Relaxed point defects in PbZrO3 (Pbam)

Each is one defect in a periodic cell, named by the atoms that it adds and removes. Nearby atoms may have rearranged, and its site needn't be the most stable one. Unless it was free, the lattice is the bulk crystal's, which may come from another functional.

One Zr vacancy (O48Pb16Zr15), relaxed in r2SCAN:
79
Lattice="-5.9167 0 8.221 0 0 16.4421 0 11.8255 0" pbc="T T T"
O -0.018 8.788 1.678
O -0.161 11.734 2.29
O -0.311 5.82 2.554
O -1.566 1.719 4.089
O -1.498 7.834 4.127
Pb -1.136 10.513 4.115
Pb -1.655 4.517 4.302
O -3.068 5.942 5.734
O -0.07 5.852 5.773
O -0.219 11.635 5.94
O -3.09 0.155 6.145
Zr -1.504 7.351 6.127
Zr -4.334 10.368 6.142
Zr -1.478 1.504 6.194
O -2.971 8.847 6.525
O -0.024 8.746 6.651
O -2.693 3.328 6.813
O -4.666 4.806 8.13
Pb -1.208 10.33 8.119
O -1.052 1.184 8.206
Pb -4.677 1.423 8.202
O -1.614 6.592 8.188
Pb -4.56 7.664 8.216
O -4.678 10.645 8.229
Pb -2.533 4.678 8.597
O -5.745 2.745 10.02
O -2.438 3.142 10.004
O -2.944 8.865 9.977
Zr -1.435 1.353 10.236
O -3.062 0.105 10.338
Zr -1.453 7.426 10.346
Zr -4.355 10.342 10.304
O -2.863 5.875 10.43
O -0.178 11.551 10.575
Pb -4.694 2.052 12.1
Pb -1.907 4.343 12.102
Pb -4.523 6.657 12.101
O -1.357 1.678 12.301
O -4.711 10.028 12.336
O -4.226 4.266 12.381
O -1.445 7.698 12.354
Pb -1.225 10.441 12.428
O -0.027 5.847 13.949
O -3.09 5.981 14.197
O -0.165 11.573 14.161
O -2.999 11.803 14.235
O -5.731 2.755 14.278
Zr -1.576 1.516 14.381
Zr -1.535 7.258 14.383
Zr -4.351 10.325 14.36
O -2.872 3.014 14.549
Zr -4.439 4.399 14.519
O -0.018 8.74 14.797
O -2.971 8.814 14.796
Pb -4.475 7.487 16.348
Pb -1.201 10.368 16.294
O -1.213 1.129 16.405
Pb -4.575 1.464 16.425
O -4.704 10.764 16.413
O -4.688 4.612 16.494
O -1.305 6.534 16.535
Pb -0.679 4.546 17.37
O -2.446 3.396 18.045
O -5.882 8.748 18.007
O -3.02 8.862 18.049
O -5.428 2.555 18.45
O -3.212 0.202 18.523
Zr -1.566 1.415 18.461
Zr -4.44 4.467 18.467
Zr -4.41 10.327 18.461
Zr -1.595 7.495 18.575
O -5.897 5.853 18.872
O -3.1 6.025 18.924
Pb -4.676 1.513 20.468
O -4.165 3.866 20.546
O -4.593 9.995 20.537
Pb -4.523 7.226 20.555
Zr -4.598 4.406 22.463
O -5.687 2.696 22.749

Cu in place of one Pb atom (CuO48Pb15Zr16, charge -1), loosely relaxed in r2SCAN:
80
Lattice="-5.9167 0 8.221 5.9167 0 8.221 0 11.8255 0" pbc="T T T"
O -0.161 8.961 1.814
O 0.242 2.763 1.867
O 0.005 5.865 2.128
Zr -1.402 7.355 2.062
O -0.048 11.756 2.451
Pb 1.159 1.457 4.104
O -1.314 1.831 4.116
O 1.628 4.075 4.084
Pb -1.8 4.381 4.122
Pb 1.827 7.37 4.083
O -1.612 7.72 4.101
O 1.327 9.958 4.108
Pb -1.169 10.366 4.12
O -2.967 5.929 5.761
O 2.943 5.913 5.828
O -0.018 11.793 5.793
O 2.937 0.006 5.932
O -2.936 11.81 5.946
O -0.033 5.856 6.024
Zr 1.433 4.425 6.131
Zr 1.546 10.35 6.142
Zr 4.394 1.428 6.168
Zr -1.547 1.456 6.174
Zr -4.442 4.421 6.209
Zr -1.42 7.36 6.158
Zr -4.372 10.393 6.174
O -2.677 3.16 6.346
O 0.232 2.768 6.369
O 3.175 3.093 6.359
O -3.129 8.734 6.362
O 2.798 8.742 6.411
O -0.157 8.967 6.425
O -1.166 1.149 8.22
O 4.54 1.11 8.218
Pb 1.237 1.531 8.217
Cu -5.61 2.514 8.22
Pb -1.659 4.395 8.218
Pb 4.092 4.455 8.217
O 1.733 4.703 8.218
O -3.988 4.895 8.217
O -1.761 7.052 8.218
O 4.139 7.054 8.218
Pb -4.173 7.491 8.222
Pb 1.767 7.474 8.22
Pb -1.165 10.263 8.217
Pb 4.761 10.259 8.222
O -4.69 10.559 8.217
O 1.205 10.687 8.217
O 2.805 8.749 10.019
O -0.153 8.963 10.007
O 0.238 2.765 10.068
O 3.18 3.097 10.08
O -2.673 3.166 10.09
O -3.122 8.742 10.072
Zr -4.442 4.424 10.226
Zr 4.392 1.424 10.266
Zr -1.548 1.458 10.263
Zr 1.432 4.427 10.304
Zr -1.421 7.361 10.28
Zr 1.544 10.347 10.294
Zr -4.372 10.393 10.262
O -0.042 5.848 10.412
O 2.929 0.012 10.503
O -2.944 11.819 10.495
O 2.937 5.918 10.608
O -0.021 11.793 10.642
O -2.972 5.934 10.675
Pb 1.153 1.457 12.324
O -1.314 1.834 12.32
Pb -1.799 4.381 12.309
O -1.612 7.719 12.336
O 1.328 9.958 12.328
Pb -1.166 10.368 12.321
O 1.628 4.075 12.351
Pb 1.826 7.369 12.365
O -0.046 11.757 13.986
O 0.013 5.872 14.304
Zr -1.401 7.353 14.376
O 0.24 2.766 14.572
O -0.166 8.964 14.622

Cu in place of one Pb atom (CuO48Pb15Zr16, charge +1), loosely relaxed in r2SCAN:
80
Lattice="-5.9167 0 8.221 5.9167 0 8.221 0 11.8255 0" pbc="T T T"
O -0.057 8.847 1.684
Zr -1.392 7.369 2.025
O -0.04 5.823 2.179
O -0.242 11.556 2.19
O 0.248 2.741 2.253
O -1.226 1.62 4.106
Cu 0.308 2.655 4.104
O 1.598 3.948 4.106
Pb -1.876 4.622 4.11
Pb 1.793 7.442 4.102
O -1.588 7.695 4.107
O 1.238 10.045 4.106
Pb -1.144 10.401 4.103
O 2.898 5.914 5.706
O -3.006 5.933 5.777
O 0.248 2.741 5.957
O -0.046 5.819 6.033
O -0.245 11.553 6.022
O 2.935 0.03 6.094
Zr 4.34 1.49 6.14
Zr -4.404 10.344 6.15
Zr 1.54 10.411 6.148
O -3.115 0.153 6.154
Zr -1.513 1.419 6.212
Zr 1.504 4.481 6.198
Zr -1.394 7.372 6.187
O -2.738 3.094 6.379
O 3.213 3.17 6.431
O -3.044 8.812 6.415
O 2.79 8.755 6.385
O -0.052 8.842 6.534
Pb -4.581 1.409 8.016
Pb -1.173 10.314 8.106
O -1.117 1.334 8.218
O 4.799 1.337 8.214
Pb -1.715 4.364 8.16
O -4.175 4.716 8.209
O 1.744 4.715 8.222
O -1.787 6.989 8.238
O 4.129 6.99 8.197
Pb -4.196 7.542 8.236
Pb 1.718 7.544 8.2
O -4.699 10.714 8.204
O 1.217 10.714 8.229
Pb 4.203 4.366 8.271
Pb 4.746 10.315 8.326
Pb 1.334 1.405 8.413
O -2.71 3.163 9.995
O 2.866 8.804 10.028
O -0.081 8.901 9.991
O 3.175 3.091 10.053
O -3.13 8.751 10.052
Zr 4.404 1.421 10.221
O 0.264 2.74 10.154
Zr -4.409 4.48 10.235
O -2.972 0.023 10.346
O 2.807 0.147 10.28
Zr -1.575 1.493 10.293
Zr 1.408 4.437 10.275
Zr -1.42 7.404 10.272
Zr 1.513 10.346 10.283
Zr -4.375 10.413 10.286
O -0.097 5.817 10.484
O -0.07 11.767 10.599
O -3.015 5.912 10.728
O 2.913 5.931 10.657
Pb 1.155 1.552 12.33
O -1.316 1.801 12.328
O 1.626 4.086 12.328
Pb -1.634 4.519 12.337
Pb 1.82 7.43 12.32
O -1.636 7.757 12.328
O 1.33 10.021 12.327
Pb -1.182 10.456 12.322
O -0.074 11.764 14.058
O -0.107 5.81 14.171
Zr 1.407 4.441 14.38
Zr -1.422 7.409 14.383
O 0.269 2.737 14.496
O -0.077 8.898 14.667

Cu in place of one Pb atom (CuO48Pb15Zr16, charge -3), relaxed in r2SCAN:
80
Lattice="-5.9167 0 8.221 5.9167 0 8.221 0 11.8255 0" pbc="T T T"
O -0.184 8.986 1.92
Zr -1.425 1.489 2.048
O 0.013 5.869 2.109
Zr -1.402 7.363 2.074
O 0.189 2.74 2.509
O -0.048 11.753 2.467
Pb 1.818 7.348 3.988
O -1.814 1.728 4.131
O 1.783 4.121 4.091
O -1.654 7.697 4.104
O 1.348 9.973 4.113
Pb -1.146 10.395 4.064
Pb 1.387 1.619 4.157
Pb -1.755 4.267 4.296
O -2.994 5.935 5.79
O -0.073 11.746 5.809
O 2.873 5.984 5.946
O 0.22 2.736 6.024
O -0.076 5.802 5.991
Zr 1.481 4.449 6.135
Zr 1.546 10.373 6.141
O -2.96 11.805 6.125
O 2.978 11.79 6.089
Zr -1.52 1.422 6.171
Zr -1.412 7.347 6.156
Zr -4.381 10.394 6.18
Zr -4.477 4.394 6.307
O -3.149 8.705 6.313
O 3.141 3.045 6.447
O -2.666 3.186 6.381
O -0.134 8.919 6.434
O 2.813 8.779 6.451
Cu -5.756 2.695 8.076
O 4.751 1.179 8.212
O -1.108 1.361 8.213
Pb 1.349 1.793 8.238
O 1.267 4.281 8.218
Pb -1.604 4.391 8.231
O -3.857 5.032 8.218
O -1.734 7.116 8.214
O 4.282 7.268 8.22
Pb -4.16 7.472 8.225
Pb 1.823 7.554 8.225
Pb -1.121 10.241 8.237
Pb 4.725 10.23 8.208
O -4.728 10.456 8.22
O 1.189 10.601 8.212
Pb 4.209 4.5 8.255
O 3.141 3.068 9.97
O 2.819 8.784 9.985
O -0.128 8.91 10.004
O -2.708 3.151 10.061
Zr -4.521 4.342 10.116
O -3.142 8.708 10.114
O 2.985 -0.001 10.336
Zr -1.511 1.419 10.259
Zr 1.466 4.453 10.313
Zr -1.418 7.348 10.274
Zr -4.379 10.398 10.264
Zr 1.572 10.402 10.28
O -2.935 11.787 10.323
O 0.245 2.714 10.354
O -0.083 5.798 10.438
O 2.877 5.977 10.485
O -2.995 5.919 10.631
O -0.073 11.723 10.582
Pb -1.796 4.315 12.132
Pb 1.406 1.61 12.32
O -1.682 1.74 12.303
O -1.654 7.678 12.328
O 1.364 9.988 12.312
Pb -1.125 10.355 12.342
O 1.742 4.075 12.356
Pb 1.826 7.391 12.444
O -0.068 11.713 13.978
O 0.271 2.673 14.207
Zr -1.471 1.427 14.349
O 0.011 5.868 14.325
Zr -1.407 7.353 14.367
O -0.178 8.971 14.509

Cu in place of one Pb atom (CuO48Pb15Zr16, charge -2, atomic moments summing to 0.6 μB), relaxed in r2SCAN:
80
Lattice="-5.9167 0 8.221 5.9167 0 8.221 0 11.8255 0" pbc="T T T"
O 0.316 2.676 1.945
O -0.144 8.95 1.877
O -0.01 5.859 2.148
Zr -1.404 7.362 2.078
O -0.076 11.714 2.428
Pb 1.811 7.397 4.038
Pb 1.175 1.56 4.132
O -1.371 1.793 4.101
O 1.651 4.086 4.075
O -1.642 7.71 4.112
O 1.339 9.968 4.112
Pb -1.159 10.377 4.091
Pb -1.788 4.344 4.255
O -2.997 5.931 5.772
O -0.064 11.738 5.822
O 2.876 5.977 5.896
O 2.939 0.019 5.951
O -0.094 5.798 5.994
O -2.945 11.822 6.002
Zr 1.462 4.448 6.14
Zr 1.55 10.379 6.145
Zr -1.531 1.445 6.172
Zr 4.409 1.432 6.179
O 0.268 2.706 6.158
Zr -1.417 7.358 6.164
Zr -4.374 10.408 6.172
O -2.648 3.188 6.293
Zr -4.471 4.414 6.254
O -3.138 8.716 6.343
O 3.178 3.089 6.396
O 2.819 8.783 6.435
O -0.13 8.921 6.453
O 4.588 1.086 8.217
O -1.156 1.327 8.218
Pb 1.292 1.767 8.219
Cu -5.666 2.54 8.219
O 1.268 4.317 8.218
Pb -1.584 4.413 8.219
Pb 4.188 4.499 8.218
O -3.944 4.888 8.219
O -1.759 7.052 8.218
O 4.27 7.228 8.217
Pb -4.17 7.518 8.226
Pb 1.835 7.534 8.227
Pb 4.759 10.206 8.224
Pb -1.109 10.264 8.232
O -4.684 10.483 8.218
O 1.22 10.637 8.215
O 3.179 3.092 10.034
O 2.83 8.792 9.994
O -0.114 8.904 9.971
O -2.639 3.198 10.144
O -3.116 8.736 10.078
Zr -4.474 4.413 10.187
Zr -1.531 1.444 10.266
Zr 4.41 1.433 10.257
O 0.277 2.696 10.272
Zr 1.461 4.452 10.296
Zr -1.419 7.359 10.277
Zr -4.372 10.407 10.268
Zr 1.551 10.381 10.292
O -2.959 0.011 10.439
O -0.112 5.78 10.436
O 2.933 0.023 10.475
O 2.868 5.983 10.53
O -0.079 11.722 10.596
O -3.008 5.946 10.661
Pb -1.788 4.349 12.184
Pb 1.175 1.576 12.309
O -1.359 1.794 12.333
O -1.64 7.71 12.325
O 1.338 9.969 12.322
O 1.647 4.08 12.358
Pb 1.809 7.404 12.428
Pb -1.162 10.377 12.358
O -0.072 11.716 14.009
O 0.002 5.869 14.285
Zr -1.402 7.362 14.363
O 0.318 2.675 14.491
O -0.153 8.959 14.553

Cu in place of one Pb atom (CuO48Pb15Zr16, atomic moments summing to 1 μB), loosely relaxed in r2SCAN:
80
Lattice="-5.9167 0 8.221 5.9167 0 8.221 0 11.8255 0" pbc="T T T"
O -0.055 8.85 1.689
Zr -1.39 7.377 2.033
O 0.229 2.753 2.135
O -0.035 5.832 2.2
O -0.231 11.566 2.193
O -1.325 1.571 4.107
Cu 0.337 2.596 4.108
O 1.662 3.993 4.107
Pb -1.862 4.585 4.109
Pb 1.804 7.398 4.103
O -1.601 7.711 4.106
O 1.237 10.044 4.106
Pb -1.153 10.461 4.103
O 2.909 5.927 5.737
O -2.995 5.926 5.767
O -0.04 5.831 6.011
O -0.234 11.564 6.02
O 2.933 0.029 6.073
Zr 4.347 1.483 6.14
O 0.229 2.754 6.08
Zr 1.542 10.403 6.14
O -3.107 0.141 6.166
Zr -1.507 1.443 6.197
Zr 1.475 4.451 6.185
Zr -1.391 7.38 6.178
Zr -4.397 10.356 6.155
O -2.744 3.1 6.392
O 3.213 3.162 6.424
O -3.051 8.804 6.414
O 2.799 8.763 6.395
O -0.052 8.848 6.526
Pb -4.606 1.436 8.072
Pb -1.174 10.337 8.105
O -1.13 1.28 8.234
O 4.785 1.282 8.2
Pb -1.723 4.372 8.173
O -4.163 4.723 8.213
O 1.755 4.723 8.219
O -1.78 6.997 8.227
O 4.137 6.997 8.207
Pb -4.189 7.532 8.241
Pb 1.727 7.532 8.193
O -4.703 10.714 8.21
O 1.214 10.714 8.223
Pb 4.194 4.374 8.259
Pb 4.746 10.337 8.327
Pb 1.31 1.434 8.358
O 3.171 3.097 10.04
O -2.708 3.157 10.003
O -3.121 8.759 10.043
O 2.86 8.798 10.026
O -0.085 8.912 9.998
O 0.264 2.743 10.137
Zr 4.41 1.444 10.237
O 2.815 0.136 10.267
Zr -1.569 1.484 10.293
Zr -4.44 4.448 10.25
Zr 1.408 4.441 10.271
Zr -1.415 7.401 10.267
Zr -4.375 10.404 10.292
Zr 1.52 10.357 10.278
O -2.975 0.022 10.362
O -0.072 5.836 10.451
O -0.07 11.762 10.615
O -3.005 5.925 10.696
O 2.924 5.925 10.668
Pb 1.167 1.553 12.329
O -1.31 1.81 12.327
O 1.635 4.074 12.328
Pb -1.732 4.483 12.334
Pb 1.824 7.431 12.321
O -1.628 7.751 12.327
O 1.346 10.021 12.327
Pb -1.172 10.439 12.323
O -0.075 11.759 14.042
O -0.081 5.831 14.203
Zr 1.407 4.444 14.384
Zr -1.416 7.404 14.387
O 0.267 2.741 14.516
O -0.081 8.909 14.66

Na in place of one Pb atom (NaO48Pb15Zr16, charge -1), loosely relaxed in r2SCAN:
80
Lattice="-5.9167 0 8.221 5.9167 0 8.221 0 11.8255 0" pbc="T T T"
O 0.154 2.843 1.767
O -0.173 8.983 1.798
Zr 1.422 4.419 2.079
Zr -1.415 7.377 2.06
O 0.004 5.904 2.218
O -0.019 11.808 2.405
Na 1.091 1.522 4.105
O -1.442 1.828 4.109
O 1.654 3.984 4.108
Pb -1.827 4.412 4.098
Pb 1.81 7.392 4.106
O -1.633 7.755 4.108
O 1.313 9.966 4.108
Pb -1.129 10.439 4.108
O -2.953 5.906 5.787
O 2.959 5.908 5.775
O -0.019 11.808 5.811
O -2.959 0 6.039
O 0.014 5.911 5.996
O 2.973 11.82 6.002
Zr -1.501 1.463 6.137
Zr 1.423 4.418 6.136
Zr 1.531 10.395 6.14
Zr 4.373 1.461 6.155
Zr -1.412 7.374 6.156
Zr -4.377 10.363 6.163
O -2.777 3.088 6.42
O 3.145 3.086 6.418
O -3.147 8.729 6.4
O 2.761 8.735 6.391
O -0.175 8.986 6.414
O 0.148 2.85 6.452
O -1.174 1.125 8.234
O 4.74 1.126 8.203
Pb 1.207 1.546 8.219
Pb -4.71 1.55 8.213
Pb -1.75 4.358 8.203
Pb 4.168 4.357 8.229
O -4.146 4.774 8.228
O 1.773 4.773 8.208
O -1.78 7.061 8.218
O 4.135 7.056 8.218
Pb -4.165 7.456 8.239
Pb 1.75 7.463 8.201
Pb -1.202 10.301 8.201
Pb 4.711 10.297 8.236
O -4.734 10.679 8.221
O 1.181 10.681 8.214
O 0.186 2.826 10.03
O -2.773 3.084 10.012
O 3.147 3.098 10.025
O -3.154 8.736 10.048
O 2.774 8.734 10.033
O -0.189 9.007 10.041
Zr -1.541 1.46 10.282
Zr 4.415 1.462 10.299
Zr 1.425 4.451 10.264
Zr -1.426 7.38 10.274
Zr -4.388 10.393 10.297
Zr 1.541 10.364 10.271
O 2.957 0.002 10.397
O 0.002 5.918 10.42
O -2.945 11.819 10.435
O 2.958 5.91 10.648
O 0.008 0.004 10.656
O -2.961 5.909 10.66
Pb 1.168 1.466 12.327
O -1.327 1.849 12.328
O 1.632 4.07 12.328
Pb -1.826 4.44 12.332
Pb 1.822 7.376 12.333
O -1.625 7.756 12.328
O 1.337 9.984 12.328
Pb -1.144 10.37 12.328
O 0.008 0.004 14.001
O 0.004 5.921 14.236
Zr 1.427 4.452 14.393
Zr -1.426 7.381 14.383
O 0.187 2.826 14.623
O -0.19 9.007 14.617

Na in place of one Pb atom (NaO48Pb15Zr16, charge +1), loosely relaxed in r2SCAN:
80
Lattice="-5.9167 0 8.221 5.9167 0 8.221 0 11.8255 0" pbc="T T T"
O 0.08 2.91 1.595
O -0.267 9.173 1.877
Zr -1.396 7.416 2.048
Zr 1.405 4.398 2.057
O 0.044 5.96 2.193
O -0.306 0.625 3.293
O -1.21 1.596 4.014
O 1.658 3.986 4.084
Pb -1.826 4.571 4.084
Pb 1.796 7.275 4.149
O -1.616 7.706 4.099
O 1.229 10.099 4.058
Pb -1.194 10.315 4.241
Na 1.473 1.511 4.426
O -2.93 5.878 5.762
O 2.968 5.891 5.771
O 0.015 5.878 5.908
O 2.909 0.063 5.96
O -0.105 11.699 6.003
O -2.988 0.019 6.067
Zr 4.387 1.457 6.147
Zr 1.423 4.384 6.134
Zr 1.556 10.385 6.106
Zr -1.482 1.427 6.231
Zr -1.406 7.343 6.153
Zr -4.381 10.366 6.194
O -2.771 3.039 6.325
O 2.778 8.736 6.325
O 0.188 2.78 6.425
O 3.143 3.065 6.431
O -3.131 8.731 6.373
O -0.153 8.944 6.36
Pb -4.622 1.564 8.144
Pb -4.157 7.306 8.135
Pb 4.644 10.247 8.15
Pb -1.137 10.283 8.142
O 4.788 0.994 8.19
O -1.24 1.165 8.248
Pb -1.739 4.338 8.211
Pb 4.172 4.49 8.154
O -4.098 4.77 8.194
O 1.752 4.797 8.188
O -1.779 7.016 8.197
O 4.152 7.144 8.21
Pb 1.746 7.493 8.198
O 1.239 10.578 8.203
Pb 1.184 1.527 8.269
O -4.807 10.722 8.261
O 0.152 2.838 10.035
O -2.784 3.094 10.018
O 3.082 3.097 9.989
O -3.119 8.729 10.01
Zr 4.328 1.564 10.086
O 2.745 8.697 10.099
O -0.172 8.992 10.057
Zr 1.396 4.459 10.246
O 2.988 0.012 10.312
Zr -1.612 1.423 10.302
Zr -1.411 7.369 10.261
Zr -4.303 10.234 10.257
Zr 1.556 10.374 10.264
O -3.112 0.062 10.42
O 0.013 5.934 10.395
O -0.004 0.009 10.604
O 3.011 5.897 10.633
O -2.966 5.908 10.654
Pb 1.136 1.454 12.3
O -1.355 1.828 12.325
O 1.608 4.09 12.3
Pb -1.824 4.431 12.264
Pb 1.817 7.45 12.259
O -1.591 7.725 12.31
O 1.345 10.016 12.334
Pb -1.104 10.309 12.331
O -0.003 11.82 13.983
Zr 1.429 4.428 14.342
O 0.031 5.925 14.325
Zr -1.413 7.372 14.345
O 0.185 2.809 14.617
O -0.186 9.016 14.569

Na in place of one Pb atom (NaO48Pb15Zr16, charge +3), loosely relaxed in r2SCAN:
80
Lattice="-5.9167 0 8.221 5.9167 0 8.221 0 11.8255 0" pbc="T T T"
O 0.07 2.988 1.727
O -0.266 9.08 1.837
Zr -1.459 1.527 2.091
Zr 1.476 4.38 2.135
Zr -1.368 7.395 2.098
Zr 1.486 10.426 2.068
O 0.098 0.065 2.573
O 0.444 6.308 2.555
Pb 2.004 7.409 3.745
Pb -1.295 10.384 3.998
O -1.448 2.304 4.101
O 1.728 3.936 4.117
O -1.708 7.784 4.104
O 1.429 9.542 4.121
Na 1.277 1.499 4.277
Pb -2.002 4.415 4.471
O 2.476 6.315 5.586
O -0.423 5.502 5.659
O -0.088 11.745 5.716
O -3.105 5.945 5.775
O -3.02 0.121 5.928
O 2.819 0.106 5.927
Zr 1.385 4.39 6.102
Zr -1.444 7.412 6.115
Zr 1.517 10.345 6.126
Zr -1.428 1.439 6.16
Zr 4.335 1.429 6.164
Zr 4.441 7.47 6.181
Zr -4.364 10.396 6.167
O -2.693 3.229 6.334
O 3.218 3.221 6.334
O -3.057 8.771 6.381
O 0.243 2.774 6.465
O -0.058 8.832 6.45
O 2.962 8.945 6.579
Pb 4.674 10.309 8.142
O -1.265 1.157 8.195
O 4.728 1.16 8.237
Pb -4.714 1.57 8.198
Pb -1.733 4.338 8.237
O 1.782 4.845 8.16
O -1.706 7.052 8.2
Pb -4.162 7.473 8.207
Pb 1.725 7.491 8.165
Pb -1.178 10.289 8.209
O 1.215 10.641 8.2
Pb 1.276 1.533 8.303
Pb 4.211 4.348 8.271
O -4.213 4.79 8.252
O 4.157 6.987 8.271
O -4.636 10.64 8.256
O 2.97 2.871 9.851
O 0.094 2.941 10.001
O -2.844 3.037 10.018
O -3.235 8.587 10.132
O 2.718 8.599 10.122
O -0.224 9.076 10.092
Zr 1.491 4.369 10.245
Zr -1.266 7.316 10.21
Zr -1.53 1.437 10.276
Zr 1.58 10.394 10.265
O 0.293 6.057 10.393
O -2.833 11.68 10.492
O 3.135 11.719 10.5
O 0.093 0.059 10.568
O -2.796 5.865 10.678
O 3.454 5.489 10.823
Pb -1.187 10.361 12.195
O -1.344 1.814 12.331
Pb 1.749 7.552 12.298
O -1.641 7.775 12.306
O 1.377 10.01 12.328
O 1.65 4.06 12.35
Pb -1.737 4.281 12.392
Pb 1.216 1.484 12.469
O -0.053 11.772 14.099
O -0.282 5.774 14.261
Zr 1.279 4.515 14.467
O 0.237 2.757 14.573
O -0.073 8.886 14.641

Na in place of one Pb atom (NaO48Pb15Zr16, charge +2, atomic moments summing to 0.9 μB), loosely relaxed in r2SCAN:
80
Lattice="-5.9167 0 8.221 5.9167 0 8.221 0 11.8255 0" pbc="T T T"
O 0.073 2.97 1.702
O -0.243 9.059 1.829
Zr -1.464 1.522 2.079
Zr 1.457 4.39 2.11
Zr -1.361 7.373 2.08
O 0.312 6.158 2.322
O 0.083 0.089 2.521
Pb 1.894 7.4 3.846
Pb -1.206 10.373 4.001
O -1.426 2.316 4.097
O 1.719 3.959 4.11
O -1.664 7.78 4.094
O 1.36 9.811 4.106
Na 1.242 1.506 4.258
Pb -1.987 4.418 4.465
O -0.382 5.519 5.647
O 2.677 6.136 5.745
O -0.1 11.764 5.737
O -3.073 5.936 5.751
O -3.032 0.13 5.938
O 2.821 0.126 5.974
Zr 1.398 4.38 6.122
Zr -1.447 7.419 6.115
Zr 1.526 10.373 6.124
Zr -1.437 1.444 6.179
Zr 4.352 1.433 6.165
Zr -4.363 10.384 6.162
O -2.67 3.237 6.332
O 3.205 3.193 6.359
O -3.05 8.775 6.383
O -0.058 8.844 6.425
O 0.253 2.752 6.472
O 2.927 8.912 6.507
Pb 1.734 7.48 8.149
Pb 4.703 10.297 8.146
O 4.728 1.148 8.233
O -1.254 1.151 8.203
Pb -4.706 1.546 8.22
O -4.164 4.776 8.234
O 1.75 4.829 8.19
O -1.704 7.054 8.2
Pb -4.16 7.461 8.244
Pb -1.179 10.286 8.222
O 1.203 10.647 8.214
O -4.671 10.675 8.235
Pb 1.284 1.534 8.299
Pb -1.729 4.353 8.26
Pb 4.193 4.359 8.268
O 4.13 7.01 8.267
O 2.98 2.898 9.853
O 0.099 2.928 10.014
O -2.836 3.024 10.004
O -3.212 8.638 10.122
O 2.69 8.589 10.12
O -0.239 9.083 10.098
Zr -1.317 7.328 10.244
Zr -1.522 1.453 10.288
Zr 1.474 4.378 10.262
Zr -4.4 10.43 10.288
Zr 1.584 10.391 10.269
O 0.258 6.053 10.415
O -2.826 11.699 10.458
O 3.109 11.74 10.498
O 0.091 0.052 10.595
O -2.82 5.858 10.647
O 3.373 5.525 10.849
Pb -1.174 10.336 12.194
O -1.348 1.831 12.337
Pb 1.754 7.523 12.257
O -1.593 7.749 12.321
O 1.354 9.996 12.329
O 1.655 4.037 12.361
Pb -1.777 4.335 12.403
Pb 1.214 1.465 12.458
O -0.054 11.772 14.07
O -0.213 5.795 14.279
Zr -1.463 7.444 14.389
Zr 1.303 4.492 14.462
O 0.24 2.757 14.593
O -0.075 8.906 14.67

Bi in place of one Zr atom (BiO48Pb16Zr15, charge +1), loosely relaxed in r2SCAN:
80
Lattice="-5.9167 0 8.221 5.9167 0 8.221 0 11.8255 0" pbc="T T T"
O 0.214 2.824 1.766
O -0.187 8.995 1.821
Zr -1.438 7.381 2.057
O -0.03 5.874 2.211
O -0.006 0.004 2.417
Pb 1.162 1.397 4.107
O -1.322 1.842 4.105
O 1.619 4.02 4.106
Pb -1.807 4.453 4.089
O -1.632 7.747 4.11
O 1.331 10.002 4.11
Pb -1.146 10.344 4.114
Pb 1.805 7.42 4.166
O 0 0 5.799
O -2.964 5.906 5.796
O 2.951 5.909 5.796
O -2.966 0.008 6.026
O 2.955 -0.001 6.016
O -0.004 5.903 6.038
Zr -4.382 10.36 6.149
Zr -1.532 1.468 6.156
Zr 4.377 1.461 6.165
Zr 1.423 4.448 6.176
Zr -1.429 7.376 6.162
Zr 1.533 10.36 6.173
O 0.173 2.836 6.434
O -2.774 3.095 6.407
O 3.162 3.115 6.373
O -3.144 8.734 6.401
O 2.757 8.715 6.378
O -0.191 9.003 6.388
O -1.179 1.128 8.219
O 4.739 1.153 8.224
Pb -4.694 1.483 8.175
Pb 1.202 1.534 8.224
Pb -1.683 4.385 8.153
Pb 4.174 4.372 8.234
O -4.129 4.829 8.222
O 1.776 4.763 8.215
O -1.788 7.047 8.223
O 4.137 7.052 8.218
Pb 1.748 7.438 8.216
Pb -4.172 7.491 8.212
Pb -1.22 10.3 8.208
Pb 4.714 10.288 8.224
O -4.742 10.672 8.214
O 1.174 10.672 8.223
O 0.181 2.819 10.024
O -2.769 3.106 9.991
O -3.139 8.743 10.029
O 2.789 8.734 10.041
O -0.182 8.991 10.041
O 3.155 3.1 10.051
Zr 4.361 1.448 10.284
Zr -1.523 1.452 10.282
Bi -4.428 4.439 10.275
Zr 1.413 4.447 10.277
Zr -1.417 7.391 10.27
Zr 1.529 10.349 10.278
Zr -4.383 10.358 10.277
O -2.977 0.019 10.419
O 2.941 0.009 10.419
O -0.016 5.905 10.412
O 2.944 5.917 10.649
O -0.018 11.817 10.639
O -2.99 5.914 10.703
Pb 1.145 1.456 12.338
O -1.331 1.841 12.329
O 1.61 4.07 12.331
Pb 1.805 7.357 12.335
O -1.648 7.742 12.325
O 1.322 9.987 12.326
Pb -1.16 10.352 12.348
Pb -1.75 4.45 12.427
O -0.002 0.002 14.021
O -0.026 5.881 14.208
Zr 1.428 4.437 14.366
Zr -1.42 7.373 14.386
O 0.191 2.82 14.609
O -0.19 9.001 14.614
